Relaxed structures: Cmcm Zr3AlN(001) on P63mc AlN(10-10)

4 cells of Zr3AlN(001) on 5 of AlN(10-10), with [110] along [1-21-3]; the film is strained by +2.0% and −2.5% in the plane and +0.1% along its normal. The learned potential PET-MAD placed the film on the substrate, for up to three pairs of terminations. DFT then relaxed up to 6 Å on each side of the interface, with the rest of the substrate held and the rest of the film rigid, and the same atoms of each slab alone.

The interface (82 Al, 82 N and 36 Zr atoms), relaxed in r2SCAN+rVV10:
200
Lattice="3.1016 4.9718 0 -12.4063 4.9718 0 0 0 44.8" pbc="T T F"
N -6.205 3.088 7.089
N -3.103 3.088 7.089
N -0.002 3.088 7.089
N -9.306 8.06 7.089
N -6.205 8.06 7.089
Al -9.308 4.838 7.285
Al -6.206 4.838 7.285
Al -3.104 4.838 7.285
Al -0.003 4.838 7.285
Al -9.308 9.81 7.285
Al -4.653 2.504 7.855
Al -1.552 2.504 7.855
Al 1.55 2.504 7.855
N -10.858 5.576 7.918
N -7.757 5.576 7.918
N -4.655 5.576 7.918
N -1.553 5.576 7.918
N 1.548 5.576 7.918
Al -7.755 7.476 7.855
Al -4.653 7.476 7.855
N -4.654 3.065 9.729
N -1.552 3.065 9.729
N 1.55 3.065 9.729
N -7.755 8.037 9.729
N -4.654 8.037 9.729
Al -10.857 4.949 9.765
Al -7.755 4.949 9.765
Al -4.654 4.949 9.765
Al -1.552 4.949 9.765
Al 1.55 4.949 9.765
N -0.002 0.586 10.615
Al -6.204 2.49 10.611
Al -3.103 2.49 10.611
Al -0.001 2.49 10.611
N -9.306 5.558 10.615
N -6.205 5.558 10.615
N -3.103 5.558 10.615
N -0.002 5.558 10.615
Al -9.306 7.461 10.611
Al -6.204 7.461 10.611
N -6.203 3.066 12.409
N -3.102 3.066 12.409
N 0 3.066 12.409
Al -9.305 4.963 12.409
Al -6.203 4.963 12.409
Al -3.102 4.963 12.409
Al 0 4.963 12.409
N -9.305 8.038 12.409
N -6.203 8.038 12.409
Al -9.305 9.935 12.409
Al -4.652 2.478 13.305
Al -1.551 2.478 13.305
N -10.856 5.552 13.305
N -7.754 5.552 13.305
N -4.652 5.552 13.305
N -1.551 5.552 13.305
N 1.551 5.552 13.305
Al -10.856 7.449 13.305
Al -7.754 7.449 13.305
Al -4.652 7.449 13.305
N -4.652 3.066 15.095
N -1.551 3.066 15.095
N 1.551 3.066 15.095
Al -10.856 4.963 15.095
Al -7.754 4.963 15.095
Al -4.652 4.963 15.095
Al -1.551 4.963 15.095
Al 1.551 4.963 15.095
N -7.754 8.038 15.095
N -4.652 8.038 15.095
N 0 0.58 15.991
Al -3.102 2.478 15.991
Al 0 2.478 15.991
N -9.305 5.552 15.991
N -6.203 5.552 15.991
N -3.102 5.552 15.991
N 0 5.552 15.991
Al -9.305 7.449 15.991
Al -6.203 7.449 15.991
Al -3.102 7.449 15.991
N -6.203 3.066 17.782
N -3.102 3.066 17.782
N 0 3.066 17.782
Al -9.305 4.963 17.782
Al -6.203 4.963 17.782
Al -3.102 4.963 17.782
Al 0 4.963 17.782
N -9.305 8.038 17.782
N -6.203 8.038 17.782
Al -9.305 9.935 17.782
Al -4.652 2.478 18.677
Al -1.551 2.478 18.677
N -10.856 5.552 18.677
N -7.754 5.552 18.677
N -4.652 5.552 18.677
N -1.551 5.552 18.677
N 1.551 5.552 18.677
Al -10.856 7.449 18.677
Al -7.754 7.449 18.677
Al -4.652 7.449 18.677
N -4.653 3.067 20.46
N -1.57 3.054 20.45
N 1.557 3.052 20.459
Al 1.538 4.941 20.453
Al -10.838 4.968 20.482
Al -7.732 4.998 20.495
Al -4.647 4.973 20.49
Al -1.567 4.952 20.467
N -7.741 8.046 20.495
N -4.649 8.066 20.457
N -0.019 0.558 21.336
Al -3.113 2.435 21.335
Al -0.01 2.438 21.284
Al -3.115 7.46 21.343
N -3.089 5.548 21.397
N -0.009 5.512 21.355
N -9.296 5.579 21.388
N -6.175 5.602 21.397
Al -9.3 7.465 21.386
Al -6.173 7.496 21.41
N -3.119 2.992 23.131
N -0.02 2.975 23.053
N -6.214 3.157 23.087
Al -0.023 4.855 23.14
Al 3.025 4.99 23.14
Al -3.077 4.888 23.205
Al -9.237 5.073 23.227
Al -6.145 5.074 23.229
N -9.375 8.086 23.202
N -6.099 8.151 23.211
Al -4.744 2.369 23.913
Al -1.528 2.408 23.946
N -10.905 5.448 24.043
N -7.707 5.852 24.024
Al -10.947 7.304 24.007
N -4.541 5.539 24.141
N -1.508 5.459 24.106
N 1.461 5.461 24.088
Al -4.551 7.493 24.143
Al -7.721 7.842 24.084
Zr -3.055 1.306 25.898
Zr 2.336 3.982 26.042
Zr -7.717 6.006 26.103
N -7.808 8.274 26.111
Zr -5.377 3.78 26.232
Zr -3.388 5.789 26.307
N -3.193 3.541 26.519
Zr -10.954 5.699 26.472
N -0.811 1.1 26.63
N -5.632 5.952 26.638
Zr -0.937 3.228 26.769
Zr -5.671 8.101 26.962
Al 1.347 2.816 28.618
Al -1.171 5.494 28.575
Zr -1.281 0.657 28.696
Al -6.415 2.725 28.651
Zr -3.515 3.239 28.684
Al -8.935 5.413 28.657
Zr -8.23 8.181 28.657
Zr -5.947 5.546 28.774
Zr -0.933 3.221 30.466
Zr -5.588 8.179 30.51
Zr -11.049 5.698 30.571
Zr -3.278 5.681 30.606
N -0.856 1.002 30.937
N -3.182 3.488 30.937
N -5.508 5.974 30.937
N -7.834 8.46 30.937
Zr -3.101 1.293 31.324
Zr -5.428 3.779 31.324
Zr 2.326 3.779 31.324
Zr -7.754 6.265 31.324
Zr -0.446 1.347 33.181
Zr -2.772 3.832 33.181
Al -7.639 4.089 33.16
Al 0.114 4.089 33.16
Zr -5.098 6.318 33.181
Al -9.966 6.575 33.16
Al -2.212 6.575 33.16
Zr -7.424 8.804 33.181
Zr -3.106 1.28 35.022
Zr -5.432 3.766 35.022
Zr 2.322 3.766 35.022
Zr -7.758 6.252 35.022
N -0.871 0.991 35.386
N -3.197 3.477 35.386
N -5.523 5.963 35.386
N -7.849 8.449 35.386
Zr -0.934 3.214 35.8
Zr -11.014 5.7 35.8
Zr -3.26 5.7 35.8
Zr -5.586 8.186 35.8
Zr -1.257 0.692 37.518
Zr -3.583 3.178 37.518
Zr -5.909 5.664 37.518
Zr -8.236 8.15 37.518
Al -6.516 2.85 37.753
Al 1.238 2.85 37.753
Al -8.842 5.336 37.753
Al -1.088 5.336 37.753

The strained slab of Cmcm Zr3AlN(001) alone (12 Al, 12 N and 36 Zr atoms), relaxed in r2SCAN+rVV10:
60
Lattice="3.1016 4.9718 0 -12.4063 4.9718 0 0 0 25.6" pbc="T T F"
Zr -3.069 1.271 6.985
Zr -5.396 3.757 6.985
Zr -7.722 6.243 6.985
Zr -10.048 8.728 6.985
N -0.871 0.951 7.23
N -3.197 3.436 7.229
N -5.523 5.922 7.229
N -7.849 8.408 7.23
Zr -0.946 3.186 7.687
Zr -11.026 5.672 7.687
Zr -3.272 5.672 7.687
Zr -5.598 8.157 7.687
Al -6.454 2.888 9.514
Al 1.3 2.888 9.514
Al -8.78 5.374 9.514
Al -1.026 5.374 9.514
Zr -1.22 0.683 9.551
Zr -3.546 3.17 9.551
Zr -5.872 5.655 9.551
Zr -8.198 8.141 9.551
Zr -0.897 3.228 11.398
Zr -10.977 5.714 11.398
Zr -3.223 5.714 11.398
Zr -5.549 8.2 11.398
N -0.806 1.021 11.785
N -3.132 3.507 11.785
N -5.458 5.993 11.785
N -7.785 8.479 11.785
Zr -3.052 1.311 12.172
Zr -5.378 3.797 12.172
Zr -7.704 6.283 12.172
Zr -10.03 8.769 12.172
Zr -0.396 1.365 14.029
Zr -2.722 3.851 14.029
Al -7.59 4.108 14.008
Al 0.164 4.108 14.008
Zr -5.048 6.337 14.029
Al -9.916 6.594 14.008
Al -2.162 6.594 14.008
Zr -7.375 8.823 14.029
Zr -3.056 1.298 15.87
Zr -5.382 3.784 15.87
Zr -7.709 6.27 15.87
Zr -10.035 8.756 15.87
N -0.821 1.01 16.234
N -3.147 3.495 16.234
N -5.473 5.981 16.234
N -7.799 8.467 16.234
Zr -0.884 3.233 16.648
Zr -10.964 5.719 16.648
Zr -3.21 5.718 16.648
Zr -5.537 8.204 16.648
Zr -1.207 0.71 18.366
Zr -3.533 3.196 18.366
Zr -5.86 5.682 18.366
Zr -8.186 8.168 18.366
Al -6.466 2.868 18.601
Al 1.288 2.868 18.601
Al -8.792 5.354 18.601
Al -1.038 5.354 18.601

The interface (82 Al, 82 N and 36 Zr atoms), relaxed in r2SCAN+rVV10:
200
Lattice="3.1016 4.9718 0 -12.4063 4.9718 0 0 0 44.8" pbc="T T F"
N -6.205 3.088 7.097
N -3.103 3.088 7.097
N -0.002 3.088 7.097
N -9.306 8.06 7.097
N -6.205 8.06 7.097
Al -9.308 4.838 7.294
Al -6.206 4.838 7.294
Al -3.104 4.838 7.294
Al -0.003 4.838 7.294
Al -9.308 9.81 7.294
Al -4.653 2.504 7.864
Al -1.552 2.504 7.864
Al 1.55 2.504 7.864
N -10.858 5.576 7.927
N -7.757 5.576 7.927
N -4.655 5.576 7.927
N -1.553 5.576 7.927
N 1.548 5.576 7.927
Al -7.755 7.476 7.864
Al -4.653 7.476 7.864
N -4.654 3.065 9.737
N -1.552 3.065 9.737
N 1.55 3.065 9.737
N -7.755 8.037 9.737
N -4.654 8.037 9.737
Al -10.857 4.949 9.773
Al -7.755 4.949 9.773
Al -4.654 4.949 9.773
Al -1.552 4.949 9.773
Al 1.55 4.949 9.773
N -0.002 0.586 10.623
Al -6.204 2.49 10.619
Al -3.103 2.49 10.619
Al -0.001 2.49 10.619
N -9.306 5.558 10.623
N -6.205 5.558 10.623
N -3.103 5.558 10.623
N -0.002 5.558 10.623
Al -9.306 7.461 10.619
Al -6.204 7.461 10.619
N -6.203 3.066 12.418
N -3.102 3.066 12.418
N 0 3.066 12.418
Al -9.305 4.963 12.418
Al -6.203 4.963 12.418
Al -3.102 4.963 12.418
Al 0 4.963 12.418
N -9.305 8.038 12.418
N -6.203 8.038 12.418
Al -9.305 9.935 12.418
Al -4.652 2.478 13.313
Al -1.551 2.478 13.313
N -10.856 5.552 13.313
N -7.754 5.552 13.313
N -4.652 5.552 13.313
N -1.551 5.552 13.313
N 1.551 5.552 13.313
Al -10.856 7.449 13.313
Al -7.754 7.449 13.313
Al -4.652 7.449 13.313
N -4.652 3.066 15.104
N -1.551 3.066 15.104
N 1.551 3.066 15.104
Al -10.856 4.963 15.104
Al -7.754 4.963 15.104
Al -4.652 4.963 15.104
Al -1.551 4.963 15.104
Al 1.551 4.963 15.104
N -7.754 8.038 15.104
N -4.652 8.038 15.104
N 0 0.58 15.999
Al -3.102 2.478 15.999
Al 0 2.478 15.999
N -9.305 5.552 15.999
N -6.203 5.552 15.999
N -3.102 5.552 15.999
N 0 5.552 15.999
Al -9.305 7.449 15.999
Al -6.203 7.449 15.999
Al -3.102 7.449 15.999
N -6.203 3.066 17.79
N -3.102 3.066 17.79
N 0 3.066 17.79
Al -9.305 4.963 17.79
Al -6.203 4.963 17.79
Al -3.102 4.963 17.79
Al 0 4.963 17.79
N -9.305 8.038 17.79
N -6.203 8.038 17.79
Al -9.305 9.935 17.79
Al -4.652 2.478 18.685
Al -1.551 2.478 18.685
N -10.856 5.552 18.685
N -7.754 5.552 18.685
N -4.652 5.552 18.685
N -1.551 5.552 18.685
N 1.551 5.552 18.685
Al -10.856 7.449 18.685
Al -7.754 7.449 18.685
Al -4.652 7.449 18.685
N -4.652 3.054 20.466
N -1.546 3.069 20.468
N 1.56 3.075 20.48
Al -10.848 4.979 20.5
Al -7.754 4.97 20.483
Al -4.661 4.951 20.474
Al -1.548 4.963 20.48
Al 1.557 4.973 20.491
N -7.75 8.048 20.488
N -4.667 8.041 20.457
Al -3.092 2.472 21.348
Al -3.122 7.422 21.31
N 0 0.602 21.399
Al 0.003 2.493 21.361
N -6.197 5.542 21.383
N -3.11 5.53 21.367
N -9.291 5.572 21.394
N -0.002 5.555 21.393
Al -6.199 7.442 21.379
Al -9.298 7.469 21.389
N -6.252 3.007 23.072
N -3.103 3.063 23.138
N 0.012 3.116 23.142
Al -0.009 0.071 23.23
Al -6.22 4.901 23.181
Al -3.141 4.941 23.171
Al -9.235 4.972 23.202
Al 0.007 5.008 23.216
N -6.164 8.049 23.167
N -9.317 8.125 23.196
Al -4.698 2.419 23.918
Al 1.549 2.485 24.034
N -10.804 5.563 24.038
Al -4.647 7.324 24.041
N -1.568 0.706 24.122
Al -1.538 2.609 24.073
N -4.682 5.394 24.142
N -1.598 5.528 24.08
N -7.697 5.623 24.063
Al -7.738 7.514 24.055
Al -10.439 5.628 25.951
Al -1.956 5.83 26.036
Zr -4.525 4.061 26.119
Zr -7.229 5.774 26.232
Zr 1.059 5.765 26.265
Al -7.221 2.965 26.44
Al 0.324 2.973 26.383
Zr -9.306 8.323 26.526
Zr -1.95 3.509 28.006
Zr -6.579 8.412 28.043
Zr 0.344 0.943 28.28
Zr -4.335 5.942 28.256
N -1.896 1.261 28.506
N -4.196 3.765 28.46
N -6.568 6.226 28.537
N -8.873 8.677 28.623
Zr -1.007 6.569 28.743
Zr -6.461 4.031 28.888
Zr 1.266 4.019 28.946
Zr -8.772 6.477 28.927
Al -0.971 4.398 30.713
Zr -1.526 1.63 30.753
Zr -3.832 4.054 30.752
Al -8.674 4.307 30.752
Zr -6.138 6.549 30.781
Al -11.017 6.817 30.808
Al -3.201 6.821 30.755
Zr -8.45 9.023 30.78
Zr -6.458 4.03 32.621
Zr 1.296 4.03 32.621
Zr -8.784 6.516 32.621
Zr -1.03 6.516 32.621
N -1.888 1.254 33.005
N -4.214 3.74 33.005
N -6.54 6.226 33.005
N -8.866 8.712 33.005
Zr 0.351 0.969 33.394
Zr -1.975 3.454 33.394
Zr -4.301 5.94 33.394
Zr -6.627 8.426 33.394
Zr -4.642 3.385 35.223
Zr -6.968 5.871 35.223
Zr 0.786 5.871 35.223
Zr -9.295 8.357 35.223
Al -7.538 3.111 35.279
Al 0.216 3.111 35.279
Al -9.864 5.597 35.279
Al -2.11 5.597 35.279
Zr 0.301 0.916 37.095
Zr -2.025 3.402 37.095
Zr -4.351 5.888 37.095
Zr -6.678 8.374 37.095
N -1.977 1.177 37.547
N -4.304 3.663 37.547
N -6.63 6.148 37.547
N -8.956 8.634 37.547
Zr -6.476 4.006 37.788
Zr 1.278 4.007 37.788
Zr -8.803 6.492 37.788
Zr -1.049 6.492 37.788

The strained slab of Cmcm Zr3AlN(001) alone (12 Al, 12 N and 36 Zr atoms), relaxed in r2SCAN+rVV10:
60
Lattice="3.1016 4.9718 0 -12.4063 4.9718 0 0 0 25.6" pbc="T T F"
Al -7.491 3.12 6.989
Al 0.266 3.117 6.988
Al -9.819 5.609 6.989
Al -2.066 5.61 6.989
Zr -2.237 0.96 7.208
Zr -4.562 3.448 7.208
Zr -6.889 5.932 7.209
Zr -9.214 8.419 7.209
Zr -1.925 3.476 8.95
Zr 0.399 0.99 8.952
Zr -4.253 5.962 8.952
Zr -6.578 8.448 8.951
N -1.875 1.249 9.351
N -4.201 3.735 9.352
N -6.527 6.221 9.352
N -8.853 8.706 9.352
Zr -6.435 4.021 9.724
Zr 1.319 4.021 9.724
Zr -8.761 6.507 9.724
Zr -1.007 6.507 9.724
Zr -1.473 1.579 11.574
Zr -3.799 4.065 11.574
Al -8.665 4.33 11.574
Al -0.911 4.33 11.574
Zr -6.125 6.551 11.575
Al -10.991 6.816 11.574
Al -3.236 6.816 11.574
Zr -8.452 9.037 11.575
Zr -6.435 4.027 13.431
Zr 1.319 4.027 13.431
Zr -8.761 6.513 13.431
Zr -1.007 6.513 13.431
N -1.865 1.252 13.816
N -4.191 3.738 13.816
N -6.517 6.224 13.816
N -8.843 8.71 13.816
Zr 0.374 0.966 14.204
Zr -1.952 3.452 14.204
Zr -4.278 5.938 14.204
Zr -6.604 8.424 14.204
Zr -4.62 3.383 16.033
Zr -6.946 5.869 16.033
Zr 0.808 5.869 16.033
Zr -9.272 8.355 16.033
Al -7.516 3.108 16.089
Al 0.238 3.108 16.089
Al -9.842 5.594 16.089
Al -2.088 5.594 16.089
Zr 0.324 0.914 17.905
Zr -2.002 3.4 17.905
Zr -4.329 5.885 17.905
Zr -6.655 8.371 17.905
N -1.955 1.174 18.357
N -4.281 3.66 18.357
N -6.607 6.146 18.357
N -8.933 8.632 18.357
Zr -6.454 4.004 18.599
Zr 1.3 4.004 18.599
Zr -8.78 6.49 18.599
Zr -1.026 6.49 18.599
